Relaxed surfaces of Dy2PtSi3 (Fmmm)

Miller indices refer to the conventional cell with roughly a = 8.1 Å, b = 8.2 Å, c = 14.1 Å. A slab's termination, or an adsorbate's site, needn't be the most stable one. Unless it was free, the lattice is the bulk crystal's, which may come from another functional.

A (111) slab with O added as an adsorbate (8 Dy, 1 O, 4 Pt and 12 Si atoms), relaxed in RPBE with the first 14 atoms held:
25
Lattice="5.8161 0 0 -2.8713 7.6566 0 0 0 24.3182" pbc="T T F"
Si -0.244 2.104 6.519
Si -1.688 5.93 6.532
Dy 2.853 3.284 6.928
Dy 1.433 7.082 6.948
Si 1.373 0.523 7.255
Pt -0.065 4.355 7.326
Pt 2.88 1.086 9.077
Si 1.428 4.9 9.091
Dy -0.011 2.18 9.609
Dy -1.476 5.997 9.628
Si 2.845 3.273 10.019
Si 1.43 7.073 10.019
Si 4.313 3.823 11.799
Si 2.897 7.623 11.799
Dy 2.811 1.032 12.191
Dy 1.373 4.925 12.184
Pt -0.072 2.155 12.728
Si -1.559 5.975 12.773
Si 1.472 2.797 14.449
Pt -0.023 6.53 14.489
Dy 5.613 0.087 14.986
Dy 4.312 3.708 14.951
Si 1.61 4.982 15.335
Si 2.768 1.031 15.359
O 4.227 1.657 16.01

A (111) slab with CO added as an adsorbate (1 C, 8 Dy, 1 O, 4 Pt and 12 Si atoms), relaxed in RPBE with the first 14 atoms held:
26
Lattice="5.8161 0 0 -2.8713 7.6566 0 0 0 24.3182" pbc="T T F"
Si -0.244 2.104 6.519
Si -1.688 5.93 6.532
Dy 2.853 3.284 6.928
Dy 1.433 7.082 6.948
Si 1.373 0.523 7.255
Pt -0.065 4.355 7.326
Pt 2.88 1.086 9.077
Si 1.428 4.9 9.091
Dy -0.011 2.18 9.609
Dy -1.476 5.997 9.628
Si 2.845 3.273 10.019
Si 1.43 7.073 10.019
Si 4.313 3.823 11.799
Si 2.897 7.623 11.799
Dy 2.801 1.052 12.214
Dy 1.399 4.903 12.19
Pt -0.09 2.151 12.743
Si -1.523 5.99 12.741
Pt 0 6.532 14.48
Si 1.417 2.719 14.553
Dy 4.307 3.811 14.873
Dy 2.887 7.617 14.971
Si 3.036 1.125 15.286
Si 1.613 4.959 15.295
C 0.419 0.556 17.392
O 0.618 0.851 18.483

A (111) slab with CO added as an adsorbate (1 C, 8 Dy, 1 O, 4 Pt and 12 Si atoms), relaxed in RPBE with the first 14 atoms held:
26
Lattice="5.8161 0 0 -2.8713 7.6566 0 0 0 24.3182" pbc="T T F"
Si -0.244 2.104 6.519
Si -1.688 5.93 6.532
Dy 2.853 3.284 6.928
Dy 1.433 7.082 6.948
Si 1.373 0.523 7.255
Pt -0.065 4.355 7.326
Pt 2.88 1.086 9.077
Si 1.428 4.9 9.091
Dy -0.011 2.18 9.609
Dy -1.476 5.997 9.628
Si 2.845 3.273 10.019
Si 1.43 7.073 10.019
Si 4.313 3.823 11.799
Si 2.897 7.623 11.799
Dy 2.813 1.059 12.228
Dy 1.398 4.901 12.174
Pt -0.107 2.15 12.743
Si -1.527 5.988 12.718
Si 1.447 2.781 14.452
Pt -0.028 6.54 14.461
Dy 4.293 3.849 14.995
Dy 2.841 7.622 14.993
Si 2.9 1.101 15.29
Si 1.574 4.97 15.297
C 4.472 1.575 16.393
O 4.649 2.698 16.95

A (111) slab (8 Dy, 4 Pt and 12 Si atoms), relaxed in r2SCAN:
24
Lattice="5.7551 0 0 -2.8394 7.5738 0 0 0 24.2226" pbc="T T F"
Si -0.239 2.086 7.775
Si -1.662 5.864 7.786
Dy 2.823 3.249 8.162
Dy 1.415 7.002 8.178
Si 1.355 0.517 8.505
Pt -0.061 4.309 8.582
Pt 2.853 1.075 10.295
Si 1.422 4.848 10.313
Dy -0.012 2.155 10.826
Dy -1.458 5.931 10.84
Si 2.812 3.234 11.233
Si 1.41 6.996 11.232
Si 4.269 3.779 12.99
Si 2.867 7.542 12.989
Dy 2.775 1.046 13.396
Dy 1.381 4.844 13.382
Pt -0.09 2.127 13.928
Si -1.498 5.927 13.909
Pt -0.015 6.467 15.641
Si 1.408 2.685 15.718
Dy 4.264 3.773 16.044
Dy 2.856 7.526 16.061
Si 3.002 1.116 16.447
Si 1.586 4.911 16.437

A (137) slab (28 Dy, 14 Pt and 42 Si atoms), relaxed in r2SCAN:
84
Lattice="11.5128 0 0 1.343 12.7296 0 0 0 26.9574" pbc="T T F"
Si 2.786 5.52 7.833
Si 4.113 7.265 8.303
Si 1.255 1.815 8.509
Dy 11.561 4.447 8.501
Dy 5.681 4.569 8.549
Pt 7.194 1.958 8.82
Si 8.679 3.825 8.828
Pt 2.879 3.459 9.008
Dy 4.314 0.843 9.241
Dy 10.082 0.877 9.205
Si 6.967 10.865 9.255
Si 12.633 10.899 9.286
Si 2.73 12.545 9.71
Si 8.508 12.518 9.675
Dy 4.165 9.792 9.868
Si 11.306 7.107 9.957
Dy 10.005 9.869 9.971
Pt 5.709 7.082 10.09
Si 7.109 8.91 10.486
Pt 1.311 8.89 10.553
Dy 8.604 6.143 10.733
Si 9.954 3.437 10.837
Dy 2.733 6.136 10.754
Si 4.25 3.41 10.9
Si 5.648 5.177 11.435
Si 11.402 5.219 11.386
Dy 1.36 2.43 11.53
Dy 7.114 2.461 11.546
Pt 4.205 12.407 11.578
Si 9.891 12.448 11.616
Si 4.256 1.463 12.187
Pt 10.004 1.484 12.177
Dy 1.313 11.483 12.289
Dy 7.103 11.456 12.298
Si 2.777 8.717 12.38
Si 8.502 8.768 12.382
Si 4.193 10.488 12.91
Si 9.935 10.523 12.94
Dy 11.403 7.775 13.035
Dy 5.634 7.776 13.091
Pt 1.337 4.992 13.234
Si 7.135 5.019 13.221
Si 2.735 6.811 13.736
Pt 8.533 6.838 13.723
Dy 4.236 4.054 13.867
Dy 9.979 4.055 13.922
Si 5.677 1.342 14.047
Si 11.448 1.307 14.018
Si 1.368 3.062 14.575
Si 7.093 3.113 14.577
Dy 8.556 0.347 14.668
Dy 2.766 0.374 14.659
Pt 11.379 10.346 14.781
Si 5.614 10.367 14.77
Si 1.322 12.111 15.341
Dy 2.756 9.37 15.412
Dy 8.51 9.4 15.427
Pt 7.008 12.153 15.379
Si 4.222 6.653 15.523
Si 9.98 6.611 15.571
Si 5.62 8.42 16.057
Si 11.429 8.394 16.121
Dy 1.266 5.687 16.224
Dy 7.136 5.695 16.204
Pt 8.559 2.94 16.404
Si 2.761 2.92 16.471
Pt 4.161 4.748 16.868
Dy 11.378 1.961 16.986
Si 10.076 4.723 17.001
Dy 5.704 2.038 17.089
Si 8.483 12.014 17.247
Si 2.705 12.042 17.282
Si 8.75 0.931 17.672
Si 2.903 0.965 17.703
Dy 5.556 10.987 17.716
Dy 11.3 10.953 17.753
Pt 6.991 8.371 17.949
Si 1.191 8.006 18.129
Pt 2.676 9.872 18.137
Dy 4.189 7.261 18.409
Si 8.615 10.015 18.448
Dy 9.822 7.383 18.456
Si 5.756 4.565 18.655
Si 7.084 6.31 19.124

A (113) slab (12 Dy, 6 Pt and 18 Si atoms), relaxed in r2SCAN:
36
Lattice="5.7551 0 0 -2.763 11.1172 0 0 0 26.2412" pbc="T T F"
Si -1.796 10.441 7.95
Si 4.998 0.841 8.156
Dy 2.572 2.278 8.674
Dy -1.285 7.786 8.787
Si 4.154 4.787 9.332
Si 1.597 8.47 9.328
Pt 0.234 10.538 9.317
Pt -0.204 2.84 9.524
Dy 1.429 5.55 10.385
Dy -2.716 11.016 10.677
Si 2.834 0.714 11.304
Si 1.362 2.537 11.3
Si -1.465 6.204 11.255
Si 2.852 8.073 11.305
Dy 0.043 8.848 12.126
Dy 4.262 3.285 12.212
Si 1.445 4.058 13.079
Pt 0.002 5.936 13.066
Si 4.234 0.304 13.163
Pt 2.914 9.543 13.175
Dy 1.417 1.077 14.029
Dy 2.873 6.631 14.115
Si 4.317 1.825 14.941
Si 2.845 3.648 14.937
Si 0.064 7.406 14.936
Si -1.374 9.275 14.987
Dy -0.123 4.463 15.564
Dy 1.486 9.929 15.857
Pt 0.127 1.522 16.717
Pt 2.681 4.941 16.924
Si 1.319 7.009 16.914
Si -1.239 10.692 16.909
Dy -1.554 7.693 17.454
Dy 3.107 2.084 17.567
Si 0.681 3.521 18.085
Si -1.043 5.038 18.291

A (115) slab (20 Dy, 10 Pt and 30 Si atoms), relaxed in r2SCAN:
60
Lattice="5.7551 0 0 -2.6866 16.0017 0 0 0 27.1075" pbc="T T F"
Si -1.499 10.012 7.724
Si 4.196 4.106 7.907
Pt -0.157 2.185 7.989
Dy 4.352 7.023 8.015
Si 3.06 11.959 7.989
Dy 3.04 14.95 8.135
Si 1.488 7.38 8.815
Si 0.17 15.373 8.872
Dy 1.427 4.39 9.089
Dy 0.13 12.294 9.151
Si 1.446 1.177 9.307
Pt 0.051 9.236 9.366
Si 4.31 4.844 10.148
Pt 3.003 12.882 10.229
Dy 4.275 1.739 10.368
Dy 2.908 9.771 10.384
Si 2.87 6.666 10.592
Si 1.506 14.637 10.651
Si 1.406 2.27 11.413
Si 0.071 10.288 11.46
Dy 0.037 7.181 11.633
Dy -1.303 15.189 11.663
Pt 0.009 4.101 11.867
Si -1.34 12.073 11.889
Pt 2.929 7.689 12.71
Si 1.542 15.703 12.727
Dy 2.887 4.602 12.912
Dy 1.501 12.584 12.955
Si 2.823 1.512 13.116
Si 1.502 9.501 13.124
Si 0.016 5.103 13.991
Si -1.35 13.116 13.983
Dy -0.048 2.014 14.195
Dy -1.348 10.033 14.153
Si 4.366 6.914 14.381
Pt 2.979 14.928 14.398
Pt 2.831 2.515 15.24
Si 1.493 10.544 15.218
Dy 1.456 7.428 15.444
Dy 0.116 15.436 15.475
Si 0.082 12.329 15.647
Si 1.434 4.345 15.694
Si 4.402 7.98 16.456
Si 3.038 15.951 16.516
Dy 4.32 4.876 16.739
Dy 3 12.846 16.724
Pt 2.904 9.735 16.878
Si 4.284 1.771 16.959
Pt 0.102 13.381 17.742
Si 1.393 5.438 17.801
Dy 1.412 2.225 18.018
Dy 0.023 10.323 17.957
Si -0.017 7.244 18.235
Si -1.335 15.237 18.293
Dy 2.867 7.667 18.972
Pt 2.997 4.431 19.118
Si 2.848 10.658 19.118
Dy 1.556 15.594 19.093
Si 4.398 2.509 19.2
Si 1.651 12.605 19.384

A (112) slab (20 Dy, 10 Pt and 30 Si atoms), relaxed in r2SCAN:
60
Lattice="5.7551 0 0 0.1528 18.1327 0 0 0 27.9571" pbc="T T F"
Si 4.897 1.264 8.35
Si 0.951 17.8 8.486
Dy 2.496 2.778 8.569
Si 4.014 5.244 8.883
Pt 5.494 3.447 9.326
Dy 1.356 6.231 9.64
Dy 1.701 15.439 9.724
Pt 2.913 0.081 9.759
Si 2.656 8.893 9.925
Si 4.643 16.324 10.006
Si 4.221 7.166 10.226
Dy 5.753 9.89 10.636
Si 1.386 12.642 10.829
Dy 5.755 0.881 11.011
Si 1.324 3.548 11.106
Pt 2.887 10.832 11.288
Si 2.786 1.761 11.451
Dy 4.411 13.575 11.662
Dy 4.231 4.461 11.885
Pt 5.736 7.219 12.093
Si 5.757 16.234 12.131
Si 1.492 14.42 12.424
Si 1.372 5.374 12.557
Dy 2.932 17.186 12.823
Dy 2.903 8.107 12.884
Si 4.353 10.845 13.121
Si 4.178 1.756 13.359
Si 5.755 9.046 13.566
Pt 5.778 18.034 13.72
Dy 1.486 11.725 13.882
Dy 1.354 2.69 14.075
Pt 2.969 14.513 14.237
Si 2.839 5.369 14.391
Si 4.417 12.659 14.598
Si 4.242 3.57 14.837
Dy 5.691 6.308 15.073
Dy 5.815 15.362 15.134
Si 1.468 9.041 15.4
Si 1.5 18.128 15.533
Si 2.99 16.314 15.826
Pt 2.858 7.197 15.864
Dy 4.363 9.954 16.072
Dy 4.184 0.84 16.295
Si 5.808 12.654 16.506
Pt 5.708 3.583 16.669
Si 1.515 10.867 16.851
Dy 2.84 13.534 16.946
Si 1.453 1.773 17.128
Dy 2.842 4.525 17.321
Si 4.373 7.25 17.731
Si 0.183 5.522 18.032
Si 4.104 16.224 17.951
Pt 5.681 14.335 18.198
Dy 1.291 17.109 18.234
Dy 1.483 8.184 18.317
Pt 3.101 10.968 18.631
Si 4.58 9.171 19.074
Dy 0.344 11.638 19.388
Si 2.041 14.748 19.471
Si 3.697 13.151 19.607

A (103) slab (24 Dy, 12 Pt and 36 Si atoms), relaxed in r2SCAN:
72
Lattice="8.1928 0 0 0 14.0054 0 0 0 25.475" pbc="T T F"
Si 4.096 8.349 7.492
Si 4.096 12.653 7.498
Si 0 1.19 7.572
Si 0 5.801 7.626
Si 0 8.202 7.607
Si 0 12.796 7.556
Dy 2.041 10.514 7.715
Dy 6.151 10.514 7.715
Dy 2.029 3.462 7.848
Dy 6.163 3.462 7.848
Pt 4.096 1.038 7.85
Pt 4.096 5.981 7.859
Dy 2.037 7.014 9.628
Dy 6.156 7.014 9.628
Si 4.096 9.317 9.639
Si 4.096 11.683 9.643
Dy 2.039 13.977 9.603
Dy 6.154 13.977 9.603
Pt 0 2.349 9.721
Si 4.096 2.356 9.739
Si 4.096 4.643 9.718
Si 0 4.718 9.712
Si 0 9.305 9.677
Pt 0 11.672 9.702
Si 4.096 1.139 11.719
Si 0 1.17 11.746
Dy 2.08 3.518 11.726
Dy 6.113 3.518 11.726
Si 0 5.852 11.73
Si 4.096 5.859 11.719
Si 0 8.17 11.71
Pt 4.096 8.196 11.72
Dy 2.055 10.503 11.718
Dy 6.138 10.503 11.718
Si 0 12.839 11.742
Pt 4.096 12.817 11.71
Si 4.096 2.339 13.729
Si 4.096 4.675 13.733
Si 4.096 11.663 13.745
Dy 2.017 13.996 13.749
Dy 6.176 13.996 13.749
Si 0 2.37 13.756
Pt 0 4.698 13.765
Dy 2.041 7.012 13.757
Dy 6.151 7.012 13.757
Pt 0 9.319 13.755
Si 4.096 9.344 13.765
Si 0 11.655 13.756
Si 0 1.153 15.736
Pt 4.096 1.16 15.754
Si 0 5.831 15.832
Pt 4.096 5.842 15.773
Si 0 8.197 15.836
Si 4.096 8.21 15.798
Dy 2.06 10.5 15.847
Dy 6.133 10.5 15.847
Si 4.096 12.797 15.763
Si 0 12.871 15.757
Dy 2.057 3.538 15.872
Dy 6.135 3.538 15.872
Dy 2.067 0.047 17.627
Dy 6.126 0.047 17.627
Pt 0 2.471 17.625
Pt 0 11.533 17.616
Dy 2.055 7.001 17.76
Dy 6.138 7.001 17.76
Si 4.096 11.713 17.849
Si 4.096 2.319 17.903
Si 4.096 4.719 17.919
Si 4.096 9.312 17.868
Si 0 4.861 17.977
Si 0 9.166 17.983

A (011) slab (12 Dy, 6 Pt and 18 Si atoms), relaxed in r2SCAN:
36
Lattice="8.0847 0 0 0 8.1156 0 0 0 25.9488" pbc="T T F"
Dy 6.051 1.65 7.913
Si 1.966 6.837 8.442
Si 5.987 6.834 8.363
Si 3.966 7.979 8.855
Pt 8.017 7.998 8.898
Dy 4.013 5.076 9.515
Dy 8.071 5.075 9.509
Si 0.06 2.067 9.814
Pt 4.104 2.002 9.934
Si 2.053 2.983 10.557
Si 6.114 2.956 10.661
Dy 2.016 8.089 11.179
Dy 6.069 8.056 11.21
Si 2.003 4.957 11.82
Si 6.066 5 11.799
Si 0.002 5.983 12.412
Pt 4.027 5.976 12.414
Dy 8.08 2.953 12.945
Dy 4.047 2.94 13.004
Pt 0.016 8.033 13.534
Si 4.041 8.026 13.536
Si 2.039 0.936 14.129
Si 6.061 0.893 14.149
Dy 6.058 5.953 14.739
Dy 2.026 5.92 14.769
Si 6.013 2.937 15.287
Si 1.989 2.91 15.392
Pt 8.023 3.892 16.015
Si 3.982 3.826 16.134
Dy 0.03 0.817 16.434
Dy 4.056 0.818 16.439
Si 0.077 6.03 17.094
Pt 4.11 6.011 17.051
Si 2.076 7.172 17.507
Si 6.14 7.174 17.585
Dy 6.076 4.244 18.036

A (104) slab (28 Dy, 14 Pt and 42 Si atoms), relaxed in r2SCAN:
84
Lattice="8.1928 0 0 4.0964 17.622 0 0 0 26.5898" pbc="T T F"
Si 0.868 2.368 7.744
Dy 6.216 17.516 7.814
Si 3.425 2.449 8.004
Si 3.997 4.739 8.12
Pt 8.275 4.524 8.383
Dy 6.111 6.925 8.651
Dy 1.997 6.95 8.681
Si 4.08 9.246 8.716
Si 8.222 11.77 8.846
Pt 8.173 9.379 8.966
Si 4.089 11.619 8.966
Dy 6.179 13.878 9.368
Dy 10.249 13.859 9.363
Si 8.22 16.136 9.373
Si 4.228 16.17 9.364
Si 8.277 0.938 9.656
Pt 4.079 0.913 9.769
Dy 6.118 3.244 9.902
Dy 2.044 3.346 10.319
Pt 4.106 5.617 10.393
Si 8.132 5.594 10.425
Si 8.159 7.868 10.691
Si 4.082 7.954 10.671
Dy 6.121 10.234 10.841
Dy 10.251 10.219 10.857
Si 4.095 12.473 11.149
Si 8.199 12.482 11.101
Pt 4.119 14.831 11.363
Si 8.193 14.838 11.36
Dy 10.279 17.118 11.547
Dy 6.185 17.147 11.622
Pt 8.197 1.812 11.883
Si 4.193 1.852 11.923
Si 8.103 4.137 12.23
Si 4.142 4.176 12.24
Dy 1.988 6.521 12.52
Dy 6.153 6.523 12.513
Si 4.095 8.843 12.82
Si 8.163 8.85 12.812
Si 4.103 11.146 13.067
Pt 8.168 11.164 13.057
Dy 10.223 13.448 13.289
Dy 6.162 13.454 13.301
Pt 8.218 15.738 13.532
Si 4.09 15.756 13.523
Si 4.126 0.429 13.778
Si 8.194 0.437 13.77
Dy 2.108 2.759 14.07
Dy 6.136 2.756 14.077
Si 8.147 5.104 14.35
Si 4.186 5.142 14.36
Si 8.096 7.428 14.667
Pt 4.092 7.468 14.707
Dy 6.106 9.784 15.042
Dy 10.2 9.755 14.968
Pt 4.073 12.071 15.227
Si 8.193 12.064 15.23
Si 4.098 14.429 15.441
Si 8.187 14.42 15.489
Dy 6.135 16.682 15.733
Dy 10.264 16.668 15.749
Si 8.207 1.326 15.919
Si 4.131 1.411 15.898
Si 4.157 3.686 16.165
Pt 8.183 3.663 16.197
Dy 2.052 5.934 16.271
Dy 6.171 6.036 16.688
Pt 8.21 8.367 16.821
Si 4.012 8.342 16.934
Si 3.964 10.732 17.226
Si 8.165 10.766 17.217
Dy 6.137 13.043 17.227
Dy 10.206 13.024 17.222
Si 4.103 15.283 17.624
Pt 8.213 17.523 17.624
Si 8.164 15.132 17.744
Si 0.016 0.033 17.874
Dy 2.099 2.33 17.909
Dy 6.178 2.355 17.939
Pt 4.014 4.756 18.207
Si 8.292 4.541 18.47
Si 8.864 6.83 18.586
Si 3.228 6.912 18.846
Dy 10.17 9.386 18.776

A (114) slab (28 Dy, 14 Pt and 42 Si atoms), relaxed in r2SCAN:
84
Lattice="5.7551 0 0 0.3055 26.9477 0 0 0 25.8127" pbc="T T F"
Si 4.422 13.635 7.693
Si 4.075 0.528 8.076
Dy 2.889 5.345 8.079
Si 2.854 2.472 8.204
Pt 3.263 15.595 8.278
Dy 4.399 10.885 8.564
Si 4.314 21.708 8.642
Dy 4.505 24.614 8.562
Si 5.772 5.993 8.682
Pt 5.729 19.799 8.835
Si 4.262 7.829 8.933
Dy 5.931 16.389 9.106
Dy 5.697 2.931 9.324
Si 1.427 11.323 9.301
Si 1.63 25.053 9.352
Si 5.868 13.316 9.502
Dy 1.551 22.072 9.797
Pt 5.936 26.915 9.822
Dy 1.42 8.419 10.016
Si 3.017 17.143 9.978
Si 1.548 18.886 10.236
Pt 2.854 3.635 10.358
Dy 2.969 13.918 10.534
Si 1.297 5.378 10.595
Dy 2.758 0.563 10.78
Si 4.436 22.619 10.822
Si 4.305 9.026 10.958
Pt 2.917 10.902 11.145
Dy 4.405 19.569 11.235
Si 3.014 24.463 11.171
Dy 4.274 6.076 11.524
Pt 5.875 14.612 11.506
Si 4.398 16.424 11.743
Si 5.691 1.187 11.837
Si 4.246 2.98 12.109
Dy 5.805 11.544 12.089
Si 1.539 20.148 12.243
Dy 5.936 25.051 12.198
Si 1.408 6.678 12.524
Pt 5.895 22.006 12.581
Si 5.747 8.504 12.703
Dy 1.572 17.081 12.731
Dy 1.344 3.591 13.082
Si 2.923 12.168 13.11
Pt 3.082 25.613 13.232
Si 1.508 13.994 13.289
Si 1.376 0.524 13.569
Dy 3.041 22.569 13.615
Dy 2.865 9.128 13.723
Si 4.425 17.692 13.703
Si 2.98 19.485 13.975
Si 4.273 4.249 14.07
Pt 2.796 6.061 14.307
Dy 4.397 14.597 14.288
Dy 4.266 1.103 14.578
Si 5.963 23.157 14.642
Pt 5.754 9.77 14.667
Si 4.366 11.646 14.854
Dy 5.913 20.109 15.032
Si 4.541 25.001 14.991
Si 1.619 15.294 15.218
Dy 5.702 6.754 15.279
Pt 5.817 17.037 15.455
Si 1.368 1.787 15.577
Si 5.654 3.529 15.835
Dy 1.496 12.253 15.797
Pt 3.04 20.705 15.991
Dy 1.67 25.548 16.015
Si 2.802 7.356 16.311
Si 1.489 9.349 16.512
Dy 2.974 17.741 16.488
Si 1.592 22.566 16.461
Dy 2.74 4.284 16.707
Si 4.409 12.843 16.88
Pt 2.942 0.873 16.977
Si 2.899 14.679 17.131
Dy 4.271 9.787 17.248
Si 4.663 25.911 17.17
Dy 4.471 23.006 17.251
Pt 5.408 5.078 17.535
Si 5.817 18.2 17.608
Dy 5.782 15.327 17.733
Si 4.596 20.144 17.737
Si 4.249 7.037 18.12
